Relaxed point defects in InPO4 (Cmcm)

Each is one defect in a periodic cell, named by the atoms that it adds and removes. Nearby atoms may have rearranged, and its site needn't be the most stable one. Unless it was free, the lattice is the bulk crystal's, which may come from another functional.

One O vacancy (In16O63P16, charge +2), loosely relaxed in r2SCAN:
95
Lattice="10.6679 0 0 5.334 -8.0273 -6.8128 5.334 8.0273 -6.8128" pbc="T T T"
O 12.036 -0.225 -11.962
O 19.968 -0.224 -11.961
P 13.332 -1.159 -11.943
P 18.672 -1.158 -11.943
O 14.596 -0.243 -11.93
O 17.408 -0.243 -11.931
O 13.299 -1.949 -10.659
O 18.704 -1.948 -10.659
O 16.004 2.069 -10.668
O 10.672 2.028 -10.623
In 10.669 -0.101 -10.215
In 16.003 0.019 -10.216
In 13.52 4.028 -10.171
In 18.482 4.026 -10.17
O 10.667 -2.127 -9.893
O 16 -2.021 -9.815
O 8.041 1.987 -9.838
O 13.298 1.99 -9.838
O 9.405 -3.795 -8.579
O 11.933 -3.794 -8.58
P 10.669 -2.88 -8.587
O 9.286 0.256 -8.561
O 12.053 0.256 -8.562
O 9.398 4.286 -8.581
O 11.943 4.289 -8.58
P 10.67 5.205 -8.554
O 14.728 -3.717 -8.516
O 17.277 -3.716 -8.517
P 16.002 -2.802 -8.521
O 6.734 0.297 -8.541
O 14.604 0.299 -8.541
P 8.019 1.184 -8.546
P 13.32 1.186 -8.547
O 14.739 4.188 -8.464
O 17.264 4.186 -8.462
P 16.002 5.091 -8.436
O 10.67 -2.061 -7.317
O 8.042 1.974 -7.261
O 13.296 1.974 -7.261
O 10.668 5.978 -7.257
O 7.809 -6.018 -7.164
O 13.525 -6.018 -7.168
O 16.003 -2.007 -7.236
O 16.004 5.782 -7.094
In 8.1 -3.957 -6.905
In 13.236 -3.959 -6.905
In 5.335 0.024 -6.807
In 10.671 -0.016 -6.826
In 8.048 4.003 -6.796
In 13.29 4.003 -6.797
In 16 7.795 -6.836
In 10.667 8.009 -6.799
O 10.667 -5.977 -6.441
O 7.988 -1.969 -6.396
O 13.348 -1.969 -6.398
O 5.334 2.046 -6.39
O 10.668 2.018 -6.396
O 7.983 6.075 -6.418
O 13.355 6.076 -6.418
P 10.667 -5.191 -5.156
O 9.395 -4.271 -5.155
O 11.939 -4.27 -5.156
O 4.052 -4.254 -5.123
O 6.611 -4.242 -5.122
P 8 -1.181 -5.102
P 13.339 -1.184 -5.102
O 6.74 -0.265 -5.085
O 9.293 -0.3 -5.103
O 12.045 -0.304 -5.1
O 14.598 -0.267 -5.085
P 5.335 2.848 -5.108
P 10.67 2.807 -5.11
O 4.052 3.748 -5.115
O 6.618 3.746 -5.113
O 9.406 3.736 -5.113
O 11.933 3.735 -5.113
P 5.334 -4.852 -4.7
O 8.009 -2.002 -3.827
O 13.335 -2.008 -3.83
O 10.67 2.016 -3.825
O 5.333 2.069 -3.809
In 10.667 -0.027 -3.405
In 5.334 0.051 -3.376
In 8.03 4.011 -3.442
In 13.309 4.011 -3.441
O 5.335 -2.007 -3.021
O 10.67 -2.067 -2.857
O 2.604 1.982 -2.926
O 8.063 1.98 -2.929
O 1.356 0.237 -1.643
O 9.309 0.235 -1.643
O 3.911 0.335 -1.625
O 6.755 0.335 -1.626
P 2.609 1.198 -1.64
P 8.058 1.197 -1.643

One O vacancy (In16O63P16, charge +1, atomic moments summing to 0.6 μB), loosely relaxed in r2SCAN:
95
Lattice="10.6679 0 0 5.334 -8.0273 -6.8128 5.334 8.0273 -6.8128" pbc="T T T"
In 15.999 -0.003 -13.604
O 12.04 -0.239 -11.958
O 19.96 -0.237 -11.956
P 13.33 -1.163 -11.939
P 18.672 -1.164 -11.939
O 17.407 -0.25 -11.923
O 14.594 -0.248 -11.922
O 13.304 -1.951 -10.652
O 18.698 -1.951 -10.651
O 16.003 2.052 -10.655
O 10.671 2.012 -10.626
In 10.668 -0.046 -10.202
In 16.002 0.019 -10.207
In 13.37 4.003 -10.214
In 18.634 4.002 -10.214
O 10.667 -2.08 -9.839
O 16 -2.023 -9.814
O 8.023 1.963 -9.818
O 13.316 1.964 -9.817
O 9.4 -3.77 -8.539
O 11.941 -3.767 -8.54
O 14.733 -3.725 -8.517
O 17.276 -3.723 -8.519
P 10.669 -2.856 -8.543
P 16.004 -2.809 -8.522
O 6.728 0.282 -8.515
O 9.276 0.252 -8.521
O 12.061 0.254 -8.522
O 14.608 0.28 -8.516
P 8.01 1.177 -8.523
P 13.328 1.177 -8.523
O 14.73 4.221 -8.526
O 17.277 4.221 -8.525
O 9.397 4.301 -8.537
O 11.941 4.301 -8.537
P 16.004 5.12 -8.516
P 10.669 5.215 -8.522
O 10.669 -2.052 -7.264
O 7.84 -6.032 -7.18
O 13.499 -6.033 -7.182
O 16.005 -2.015 -7.238
O 8.023 1.977 -7.243
O 13.317 1.977 -7.242
O 16.004 5.853 -7.192
O 10.67 5.99 -7.223
In 8.05 -3.972 -6.845
In 13.289 -3.973 -6.846
In 5.334 0.014 -6.797
In 10.669 -0.009 -6.81
In 8.019 4.012 -6.814
In 13.321 4.012 -6.815
In 15.998 7.862 -6.825
O 10.668 -5.973 -6.42
O 7.986 -1.955 -6.398
O 13.351 -1.955 -6.399
O 5.336 2.047 -6.383
O 10.668 2.029 -6.393
O 7.99 6.068 -6.41
O 13.348 6.068 -6.409
O 4.053 -4.313 -5.156
O 6.613 -4.309 -5.157
P 5.334 -5.167 -5.055
P 10.668 -5.185 -5.128
O 9.395 -4.272 -5.128
O 11.94 -4.271 -5.129
P 7.994 -1.176 -5.101
P 13.344 -1.177 -5.102
O 6.732 -0.256 -5.084
O 9.278 -0.281 -5.099
O 12.058 -0.284 -5.097
O 14.604 -0.255 -5.085
P 10.67 2.823 -5.109
P 5.336 2.852 -5.105
O 9.401 3.743 -5.111
O 11.939 3.742 -5.112
O 4.058 3.757 -5.113
O 6.615 3.754 -5.111
O 7.998 -1.995 -3.829
O 13.344 -1.998 -3.831
O 10.669 2.026 -3.825
O 5.334 2.073 -3.806
In 5.333 0.048 -3.377
In 10.666 -0.019 -3.413
In 8.021 4.021 -3.424
In 13.321 4.021 -3.426
O 10.671 -2.058 -2.951
O 5.335 -1.986 -2.974
O 2.626 1.986 -2.94
O 8.04 1.987 -2.942
O 9.302 0.246 -1.664
O 1.36 0.251 -1.662
P 2.62 1.197 -1.657
P 8.045 1.196 -1.658
O 3.916 0.325 -1.64
O 6.747 0.329 -1.64

One P vacancy (In16O64P15, charge -5), loosely relaxed in r2SCAN:
95
Lattice="10.6679 0 0 5.334 -8.0273 -6.8128 5.334 8.0273 -6.8128" pbc="T T T"
P 13.346 -1.185 -11.963
O 12.071 -0.311 -11.979
P 18.653 -1.184 -11.894
O 14.598 -0.255 -11.926
O 17.398 -0.254 -11.912
O 19.919 -0.298 -11.899
O 10.737 1.98 -10.914
O 13.354 -2.005 -10.698
O 16.086 2.061 -10.688
O 18.631 -1.999 -10.629
In 10.721 0.137 -10.217
In 16.005 0.086 -10.22
In 7.888 -4.022 -10.038
O 16.004 -1.949 -9.856
O 10.71 -1.895 -9.841
O 13.358 2.058 -9.682
O 8.181 2.168 -9.695
O 9.465 -3.759 -8.729
O 11.932 -3.698 -8.635
O 14.621 -3.615 -8.628
P 10.628 -2.809 -8.63
P 15.927 -2.78 -8.579
O 6.809 0.375 -8.584
O 17.111 -3.748 -8.524
O 9.352 0.322 -8.464
O 14.703 0.357 -8.466
P 8.106 1.261 -8.506
O 14.705 4.293 -8.489
O 12.155 0.27 -8.448
P 13.399 1.216 -8.441
O 9.571 4.26 -8.407
P 16.037 5.124 -8.448
O 17.197 4.155 -8.341
O 12.039 4.396 -8.343
P 10.765 5.266 -8.319
O 15.915 -6.214 -7.396
O 13.208 -6.13 -7.306
O 10.632 -2.072 -7.307
O 15.908 -1.946 -7.323
O 15.965 5.945 -7.16
O 7.892 -6.215 -7.103
O 8.038 1.946 -7.147
O 13.372 1.968 -7.126
O 10.679 6.059 -7.046
In 13.124 -4.009 -6.85
In 7.998 4.003 -6.883
In 10.67 -7.91 -6.807
In 10.776 -0.097 -6.756
In 5.555 -0.009 -6.786
In 15.92 7.969 -6.832
In 13.422 4.009 -6.742
O 13.256 -1.868 -6.519
O 7.912 -1.672 -6.453
O 10.581 -5.934 -6.405
O 5.319 2.034 -6.351
O 10.755 1.984 -6.383
O 8.048 6.033 -6.429
O 13.313 6.05 -6.368
In 6.084 -5.037 -6.046
O 14.767 -4.221 -5.761
O 11.795 -4.149 -5.232
O 9.417 3.691 -5.155
P 10.604 -5.09 -5.126
P 13.408 -1.312 -5.124
P 8.041 -1.043 -5.124
O 14.657 -0.322 -5.144
O 9.36 -0.147 -5.108
P 5.326 2.849 -5.076
P 10.698 2.79 -5.106
O 6.609 3.742 -5.106
O 11.954 3.72 -5.069
O 4.071 3.766 -5.06
O 9.311 -4.297 -5.022
O 12.124 -0.391 -4.963
O 6.768 -0.082 -4.981
O 6.354 -3.7 -4.562
O 13.59 -2.256 -3.974
In 4.192 -4.306 -3.772
O 8.14 -1.781 -3.809
O 10.674 2.007 -3.822
O 5.316 2.066 -3.79
In 8.035 -3.875 -3.438
In 5.244 0.009 -3.415
In 8.012 3.978 -3.449
In 10.671 -0.05 -3.342
O 8.009 1.937 -3.036
O 10.752 -2.097 -2.906
O 2.596 1.959 -2.881
O 5.367 -1.971 -2.784
O 1.507 0.015 -1.796
O 9.103 0.069 -1.816
O 6.636 0.257 -1.775
P 7.954 1.109 -1.765
O 3.959 0.305 -1.674
P 2.599 1.115 -1.613

One P vacancy (In16O64P15, charge -4, atomic moments summing to 0.9 μB), loosely relaxed in r2SCAN:
95
Lattice="10.6679 0 0 5.334 -8.0273 -6.8128 5.334 8.0273 -6.8128" pbc="T T T"
P 13.342 -1.193 -11.987
O 12.072 -0.304 -12.022
P 18.652 -1.162 -11.884
O 14.59 -0.258 -11.935
O 17.388 -0.248 -11.916
O 19.904 -0.244 -11.881
O 10.886 2.013 -10.94
O 16.063 2.06 -10.751
O 13.343 -2 -10.715
O 18.632 -1.971 -10.618
In 16.003 0.09 -10.226
In 10.767 0.164 -10.222
In 7.886 -3.984 -10.032
O 10.707 -1.873 -9.861
O 16.019 -1.955 -9.825
O 8.226 2.153 -9.752
O 13.414 2.099 -9.647
O 9.454 -3.725 -8.736
O 11.922 -3.688 -8.657
O 14.612 -3.632 -8.633
P 10.629 -2.783 -8.647
P 15.912 -2.792 -8.558
O 6.839 0.367 -8.625
O 17.1 -3.774 -8.471
O 9.39 0.333 -8.499
O 12.196 0.282 -8.455
O 14.735 0.37 -8.455
P 8.135 1.258 -8.547
O 14.69 4.35 -8.462
P 13.435 1.237 -8.422
O 9.575 4.241 -8.41
P 16.049 5.133 -8.412
O 6.499 4.122 -8.284
O 12.043 4.402 -8.34
P 10.752 5.254 -8.308
O 13.15 -6.13 -7.301
O 10.637 -2.048 -7.321
O 15.89 -1.97 -7.29
O 8.05 1.936 -7.187
O 7.828 -6.104 -7.139
O 15.797 -6.05 -7.143
O 13.385 1.968 -7.096
O 15.997 5.982 -7.145
O 10.683 6.027 -7.018
In 13.083 -4.019 -6.863
In 8.012 3.984 -6.885
In 10.66 -7.953 -6.808
In 10.82 -0.084 -6.777
In 5.59 -0.02 -6.798
In 15.872 7.991 -6.792
In 13.409 4.016 -6.723
O 10.505 -5.969 -6.471
O 13.283 -1.909 -6.547
O 7.881 -1.76 -6.423
O 10.777 1.978 -6.368
O 8.055 6.021 -6.448
O 13.344 6.068 -6.356
O 5.315 2 -6.329
In 6.396 -4.873 -6.065
O 14.817 -4.405 -5.867
O 11.65 -4.116 -5.343
P 10.51 -5.118 -5.196
O 9.355 -0.154 -5.17
O 9.16 -4.398 -5.064
P 13.436 -1.383 -5.137
P 8.047 -1.066 -5.131
O 14.661 -0.38 -5.117
P 5.325 2.834 -5.069
P 10.701 2.772 -5.084
O 6.609 3.723 -5.107
O 9.413 3.662 -5.135
O 4.072 3.757 -5.056
O 6.775 -0.115 -4.975
O 11.947 3.72 -5.035
O 12.145 -0.488 -4.932
O 6.32 -3.585 -4.528
O 13.656 -2.425 -4.07
In 4.275 -4.359 -3.805
O 8.229 -1.762 -3.791
O 10.681 1.962 -3.812
O 5.317 2.061 -3.772
In 7.998 3.986 -3.454
In 8.023 -3.845 -3.392
In 10.605 -0.109 -3.385
In 5.228 0.016 -3.411
O 7.997 1.931 -3.033
O 10.829 -2.106 -2.883
O 2.607 1.985 -2.904
O 5.352 -1.939 -2.744
O 9.129 0.131 -1.757
O 6.628 0.231 -1.778
P 7.921 1.115 -1.762
O 1.346 0.193 -1.72
O 3.864 0.286 -1.648
P 2.562 1.168 -1.631

One In vacancy (In15O64P16, charge -3), loosely relaxed in r2SCAN:
95
Lattice="10.6679 0 0 5.334 -8.0273 -6.8128 5.334 8.0273 -6.8128" pbc="T T T"
P 13.344 -1.151 -11.881
P 18.666 -1.149 -11.88
O 14.673 -0.292 -11.903
O 17.337 -0.292 -11.903
O 12.186 -0.196 -11.782
O 19.826 -0.197 -11.782
O 10.669 2.093 -10.703
O 13.392 -2.011 -10.618
O 18.614 -2.012 -10.62
O 16.003 2.069 -10.629
In 10.671 0.026 -10.388
In 16.006 0.023 -10.229
O 10.669 -2.009 -9.765
O 16.002 -2.007 -9.77
O 7.995 1.968 -9.807
O 13.341 1.97 -9.804
O 14.715 4.189 -8.566
O 17.287 4.185 -8.568
O 9.396 -3.726 -8.488
O 11.943 -3.725 -8.49
O 14.732 -3.728 -8.525
O 17.274 -3.728 -8.524
P 10.669 -2.817 -8.494
P 16.003 -2.829 -8.509
O 6.736 0.276 -8.501
O 9.289 0.285 -8.524
O 12.052 0.285 -8.523
O 14.604 0.278 -8.503
P 8.019 1.188 -8.517
P 13.321 1.189 -8.515
O 9.394 4.274 -8.507
O 11.939 4.27 -8.507
P 10.668 5.177 -8.517
P 16.003 5.129 -8.447
O 8.032 -6.074 -7.274
O 13.303 -6.073 -7.274
O 10.67 -2.032 -7.2
O 16.002 -2.046 -7.214
O 8.013 1.998 -7.239
O 13.329 1.996 -7.236
O 10.67 5.982 -7.245
O 16.008 5.737 -7.113
In 7.927 -4.076 -6.798
In 13.41 -4.077 -6.8
In 5.336 -0.004 -6.814
In 10.67 0.001 -6.815
In 7.936 4.071 -6.825
In 13.396 4.071 -6.825
O 5.332 -5.703 -6.524
O 10.667 -5.989 -6.383
O 8.008 -2.003 -6.391
O 13.328 -2.002 -6.389
O 5.335 2.04 -6.416
O 10.671 2.033 -6.427
O 8.038 6.068 -6.352
O 13.302 6.069 -6.351
P 5.334 -5.121 -5.176
P 10.668 -5.18 -5.113
O 9.396 -4.276 -5.123
O 11.94 -4.275 -5.124
P 8.018 -1.192 -5.114
P 13.321 -1.191 -5.113
O 6.736 -0.279 -5.127
O 9.286 -0.288 -5.11
O 12.052 -0.287 -5.107
O 14.603 -0.279 -5.126
P 5.335 2.826 -5.122
P 10.668 2.812 -5.13
O 4.064 3.726 -5.108
O 6.604 3.727 -5.106
O 9.395 3.721 -5.134
O 11.941 3.722 -5.131
O 4.045 -4.184 -5.049
O 6.621 -4.184 -5.049
O 5.333 2.007 -3.86
O 10.668 2 -3.862
O 7.998 -1.966 -3.821
O 13.341 -1.967 -3.82
In 8.006 -4.01 -3.407
In 13.329 -4.014 -3.407
In 5.338 -0.023 -3.399
In 2.672 4.013 -3.405
In 7.999 4.012 -3.407
In 10.669 -0.036 -3.243
O 5.335 -2.069 -2.999
O 2.724 2.008 -3.008
O 7.942 2.008 -3.009
O 10.668 -2.107 -2.936
O 1.517 0.189 -1.851
O 9.159 0.196 -1.847
O 4.004 0.291 -1.724
O 6.67 0.286 -1.724
P 2.673 1.145 -1.746
P 7.997 1.147 -1.746
In 5.338 -0.003 -0.002

One In vacancy (In15O64P16, charge -2, atomic moments summing to 0.9 μB), loosely relaxed in r2SCAN:
95
Lattice="10.6679 0 0 5.334 -8.0273 -6.8128 5.334 8.0273 -6.8128" pbc="T T T"
P 13.326 -1.151 -11.891
P 18.679 -1.151 -11.89
O 14.663 -0.311 -11.924
O 17.341 -0.312 -11.924
O 12.174 -0.189 -11.788
O 19.83 -0.187 -11.787
O 10.669 2.082 -10.682
O 13.382 -2.013 -10.633
O 18.625 -2.012 -10.632
O 16.003 2.05 -10.636
In 10.67 0.007 -10.372
In 16.002 0 -10.237
O 10.668 -2.023 -9.78
O 16.002 -2.023 -9.775
O 7.992 1.979 -9.801
O 13.344 1.983 -9.798
O 9.399 -3.733 -8.498
O 11.94 -3.732 -8.499
O 14.732 -3.735 -8.513
O 17.274 -3.735 -8.513
P 10.669 -2.819 -8.503
P 16.003 -2.832 -8.505
O 6.734 0.274 -8.512
O 9.286 0.283 -8.531
O 12.053 0.285 -8.53
O 14.604 0.275 -8.514
P 8.015 1.184 -8.517
P 13.324 1.185 -8.517
O 14.714 4.228 -8.529
O 17.291 4.227 -8.531
O 9.397 4.276 -8.515
O 11.941 4.275 -8.514
P 16.003 5.141 -8.479
P 10.669 5.183 -8.516
O 7.978 -6.072 -7.259
O 13.359 -6.069 -7.256
O 10.67 -2.033 -7.211
O 16.003 -2.045 -7.212
O 8.01 1.987 -7.235
O 13.33 1.987 -7.233
O 10.669 5.973 -7.231
O 16.004 5.797 -7.13
In 7.977 -4.051 -6.819
In 13.36 -4.049 -6.819
In 5.335 -0.004 -6.814
In 10.67 0 -6.815
In 7.985 4.045 -6.808
In 13.351 4.045 -6.804
O 5.337 -5.777 -6.502
O 10.667 -5.979 -6.395
O 8.008 -1.992 -6.393
O 13.329 -1.99 -6.392
O 5.335 2.039 -6.416
O 10.669 2.035 -6.417
O 7.976 6.066 -6.373
O 13.361 6.066 -6.372
P 10.668 -5.186 -5.112
P 5.335 -5.138 -5.147
O 9.396 -4.279 -5.113
O 11.94 -4.279 -5.113
O 4.045 -4.225 -5.089
O 6.623 -4.223 -5.088
P 8.016 -1.186 -5.113
P 13.324 -1.186 -5.11
O 6.735 -0.276 -5.116
O 9.286 -0.285 -5.102
O 12.053 -0.284 -5.1
O 14.606 -0.277 -5.115
P 5.335 2.829 -5.125
P 10.669 2.817 -5.122
O 4.065 3.732 -5.117
O 6.606 3.731 -5.117
O 9.398 3.73 -5.125
O 11.938 3.731 -5.124
O 5.335 2.022 -3.854
O 7.996 -1.979 -3.827
O 13.344 -1.98 -3.825
O 10.668 2.018 -3.847
In 8.004 -4.012 -3.407
In 13.333 -4.014 -3.407
In 5.339 -0.003 -3.391
In 2.672 4.013 -3.405
In 7.999 4.012 -3.405
In 10.669 -0.012 -3.26
O 5.337 -2.052 -2.99
O 10.668 -2.09 -2.951
O 2.713 2.008 -2.998
O 7.953 2.008 -2.996
O 1.51 0.181 -1.844
O 9.167 0.187 -1.84
O 3.999 0.308 -1.706
O 6.677 0.303 -1.704
P 2.66 1.146 -1.74
P 8.012 1.148 -1.737
In 5.335 -0.002 -0.002

One interstitial O atom (In16O65P16, charge -2), loosely relaxed in r2SCAN:
97
Lattice="10.6679 0 0 5.334 -8.0273 -6.8128 5.334 8.0273 -6.8128" pbc="T T T"
P 13.363 -1.224 -11.924
P 18.66 -1.225 -11.923
O 19.969 -0.392 -11.923
O 12.094 -0.311 -11.925
O 14.618 -0.295 -11.924
O 17.416 -0.268 -11.923
O 13.36 -2.023 -10.643
O 18.622 -2.02 -10.637
O 10.425 1.873 -10.625
O 15.94 2.063 -10.649
In 10.711 -0.103 -10.198
In 15.99 0.039 -10.217
In 8.057 3.998 -10.229
O 10.708 -2.15 -9.881
O 15.968 -2.022 -9.854
O 7.887 1.972 -9.828
O 13.278 2.143 -9.697
O 11.981 -3.863 -8.58
P 10.748 -2.898 -8.558
P 16.018 -2.797 -8.558
O 9.219 0.224 -8.629
P 7.973 1.153 -8.564
O 14.761 4.306 -8.558
O 9.427 -3.721 -8.477
O 14.768 -3.742 -8.523
O 17.301 -3.678 -8.539
O 6.682 0.272 -8.518
O 12.028 0.319 -8.504
O 14.572 0.31 -8.548
P 13.29 1.238 -8.498
O 6.646 4.164 -8.453
O 9.434 4.285 -8.51
O 11.967 4.345 -8.493
P 16.082 5.129 -8.477
P 10.685 5.228 -8.476
O 7.946 -5.883 -7.337
O 10.941 -2.048 -7.338
O 16.034 -1.98 -7.295
O 8.064 1.932 -7.274
O 13.223 -6.057 -7.205
O 13.372 1.946 -7.155
O 16.042 5.88 -7.155
O 10.638 6.006 -7.183
In 10.657 -7.99 -6.817
In 13.393 -4.032 -6.803
In 10.37 -0.117 -6.768
In 15.95 0.023 -6.784
In 8.074 3.949 -6.802
In 13.385 3.983 -6.836
In 5.376 7.926 -6.835
In 7.922 -3.775 -6.72
O 8.497 -1.601 -6.567
O 5.093 -6.15 -6.41
O 10.608 -5.966 -6.384
O 13.443 -2.009 -6.385
O 10.729 1.967 -6.406
O 5.365 2.074 -6.402
O 8.027 6.002 -6.389
O 13.288 6.008 -6.396
P 5.305 -5.399 -5.11
P 10.653 -5.152 -5.11
O 6.74 -4.913 -5.108
O 4.179 -4.284 -5.109
O 11.988 -4.32 -5.111
O 9.46 -4.164 -5.112
O 7.056 -2.624 -5.115
P 7.948 -1.221 -5.113
P 13.298 -1.201 -5.11
O 11.948 -0.447 -5.111
O 6.661 -0.223 -5.11
O 14.498 -0.177 -5.111
O 9.094 0.071 -5.107
P 10.733 2.739 -5.111
P 5.377 2.857 -5.111
O 6.67 3.732 -5.109
O 9.448 3.67 -5.111
O 11.986 3.681 -5.112
O 4.12 3.785 -5.11
O 13.447 -2.007 -3.834
O 10.732 1.968 -3.816
O 5.363 2.07 -3.822
O 8.493 -1.606 -3.658
In 7.92 -3.777 -3.505
In 10.372 -0.117 -3.451
In 5.28 0.019 -3.437
In 2.714 3.982 -3.387
In 8.076 3.951 -3.419
O 2.703 1.946 -3.066
O 5.37 -1.985 -2.929
O 10.941 -2.049 -2.886
O 8.062 1.933 -2.946
O 1.359 0.321 -1.716
O 3.903 0.308 -1.673
O 6.68 0.273 -1.705
P 2.623 1.238 -1.723
P 7.971 1.152 -1.657
O 9.217 0.222 -1.594

One interstitial O atom (In16O65P16, charge -1, atomic moments summing to 0.9 μB), loosely relaxed in r2SCAN:
97
Lattice="10.6679 0 0 5.334 -8.0273 -6.8128 5.334 8.0273 -6.8128" pbc="T T T"
P 13.358 -1.202 -11.918
P 18.664 -1.216 -11.925
O 19.97 -0.374 -11.926
O 12.087 -0.29 -11.921
O 14.623 -0.284 -11.917
O 17.418 -0.261 -11.926
O 15.953 2.066 -10.651
O 13.343 -1.999 -10.635
O 18.633 -2.004 -10.634
O 10.456 1.889 -10.609
In 8.029 -4.034 -10.2
In 10.695 -0.102 -10.203
In 16.017 0.034 -10.214
In 8.049 3.988 -10.226
O 15.982 -2.026 -9.851
O 10.678 -2.132 -9.822
O 7.929 1.963 -9.799
O 13.297 2.099 -9.717
P 16.001 -2.802 -8.555
O 9.406 -3.76 -8.465
O 11.964 -3.809 -8.516
O 14.75 -3.745 -8.532
O 17.281 -3.699 -8.523
P 10.701 -2.888 -8.506
O 9.267 0.247 -8.546
O 6.725 0.252 -8.508
O 12.071 0.279 -8.51
O 14.614 0.323 -8.532
P 8.001 1.158 -8.524
P 13.327 1.223 -8.498
O 17.308 4.196 -8.486
O 9.423 4.292 -8.517
O 11.958 4.321 -8.507
O 14.753 4.277 -8.547
P 16.056 5.133 -8.506
P 10.684 5.221 -8.501
O 7.94 -5.987 -7.312
O 10.78 -2.045 -7.262
O 15.986 -1.982 -7.294
O 13.263 -6.053 -7.225
O 8.031 1.949 -7.237
O 13.338 1.946 -7.163
O 16.032 5.904 -7.199
O 10.651 6.013 -7.217
In 10.664 -7.994 -6.818
In 13.405 -4.032 -6.797
In 7.93 -3.94 -6.76
In 5.344 0.029 -6.791
In 10.619 -0.015 -6.797
In 8.044 3.981 -6.806
In 13.366 3.986 -6.827
In 5.37 7.937 -6.833
O 8.272 -1.715 -6.599
O 5.14 -6.127 -6.399
O 10.609 -5.962 -6.392
O 13.385 -2.001 -6.389
O 10.689 2.039 -6.407
O 5.339 2.074 -6.395
O 8.019 6.029 -6.389
O 13.296 6.016 -6.398
O 6.978 -2.561 -5.244
O 9.253 -0.2 -5.158
P 5.313 -5.384 -5.092
P 10.657 -5.155 -5.115
O 6.75 -4.852 -5.077
O 4.186 -4.277 -5.099
O 11.983 -4.314 -5.113
O 9.439 -4.176 -5.12
P 7.944 -1.224 -5.095
P 13.347 -1.199 -5.105
O 12.053 -0.337 -5.098
O 14.598 -0.25 -5.109
O 6.757 -0.148 -5.103
P 10.695 2.803 -5.104
P 5.351 2.862 -5.107
O 9.419 3.723 -5.099
O 11.962 3.72 -5.098
O 4.089 3.783 -5.106
O 6.637 3.75 -5.108
O 13.411 -2.01 -3.831
O 10.684 1.995 -3.83
O 5.342 2.075 -3.817
O 8.312 -1.696 -3.628
In 7.955 -3.848 -3.467
In 10.522 -0.075 -3.44
In 5.346 0.024 -3.425
In 8.021 3.981 -3.405
O 2.668 1.951 -3.054
O 5.376 -2.011 -2.972
O 8.026 1.947 -2.975
O 10.836 -2.074 -2.949
O 1.379 0.262 -1.742
O 3.93 0.296 -1.705
O 6.715 0.261 -1.7
O 9.26 0.255 -1.654
P 2.638 1.192 -1.742
P 7.993 1.163 -1.683

One interstitial P atom (In16O64P17, charge +5), loosely relaxed in r2SCAN:
97
Lattice="10.6679 0 0 5.334 -8.0273 -6.8128 5.334 8.0273 -6.8128" pbc="T T T"
In 16.056 -0.015 -13.605
O 14.585 -0.219 -11.967
P 13.328 -1.157 -11.946
P 18.649 -1.15 -11.888
O 12.04 -0.28 -11.927
O 17.375 -0.231 -11.857
O 19.91 -0.237 -11.911
O 13.401 -1.944 -10.651
O 18.675 -1.986 -10.625
O 10.626 2.045 -10.638
O 15.947 2.116 -10.575
In 10.641 -0.049 -10.31
In 15.9 0.062 -10.34
In 13.363 -3.973 -10.219
In 7.994 3.886 -10.191
O 13.278 1.941 -10.041
O 10.639 -2.065 -9.763
O 16.089 -1.931 -9.749
O 7.822 1.79 -9.68
P 13.266 1.171 -8.778
O 12.08 0.213 -8.656
P 16.07 -2.857 -8.598
O 14.592 0.317 -8.615
O 9.416 4.242 -8.572
O 11.953 4.283 -8.579
P 10.664 5.191 -8.575
O 11.982 -3.711 -8.478
P 10.689 -2.834 -8.468
O 14.699 4.25 -8.546
O 17.269 4.287 -8.529
P 15.983 5.185 -8.539
O 9.418 -3.774 -8.443
O 6.692 -3.649 -8.437
O 14.791 -3.618 -8.413
O 9.42 0.29 -8.439
P 8.222 1.22 -8.368
O 6.971 -0.022 -8.124
O 13.294 1.986 -7.433
O 10.664 5.973 -7.286
O 13.336 -6.051 -7.222
O 10.664 -2.023 -7.179
O 16.192 -1.821 -7.207
O 15.948 5.964 -7.244
O 7.953 -6.287 -7.102
O 8.129 2.015 -7.126
P 6.779 -0.998 -6.99
In 13.285 4.162 -6.851
In 8.111 -4.319 -6.795
In 13.293 -4.047 -6.763
In 10.913 0.009 -6.842
In 8.061 4.117 -6.832
In 15.974 8.008 -6.813
O 8.023 -1.892 -6.57
In 14.785 0.793 -6.56
O 5.538 2.188 -6.516
O 5.334 -5.989 -6.407
O 13.424 -1.967 -6.356
O 10.753 2.011 -6.38
O 8.001 6.115 -6.437
O 13.273 6.151 -6.398
O 10.603 -5.968 -6.349
O 6.817 -0.304 -5.569
O 6.619 -4.26 -5.155
O 9.379 -0.23 -5.153
P 5.44 2.921 -5.159
O 4.078 3.685 -5.175
P 5.325 -5.198 -5.123
P 10.659 -5.158 -5.078
O 4.058 -4.27 -5.103
O 11.949 -4.288 -5.069
O 9.41 -4.173 -5.1
P 8.205 -1.121 -5.083
O 12.131 -0.28 -5.075
P 10.719 2.833 -5.104
O 12.02 3.719 -5.109
O 9.457 3.755 -5.117
O 6.649 3.856 -5.088
P 13.312 -1.301 -5.003
O 3.941 -0.357 -4.918
O 5.397 1.953 -3.995
O 7.91 -1.913 -3.902
O 10.712 2.049 -3.809
O 13.28 -2.077 -3.741
In 7.991 -4.011 -3.42
In 2.786 3.995 -3.432
In 10.759 0.034 -3.33
In 5.29 0.033 -3.243
O 5.353 -2.032 -3.053
O 10.581 -2.035 -3.014
O 8.01 2.028 -2.99
O 2.706 1.981 -2.865
O 1.427 0.157 -1.703
O 6.752 0.288 -1.714
O 9.29 0.3 -1.728
P 8.027 1.215 -1.711
O 3.953 0.206 -1.649
P 2.668 1.082 -1.647
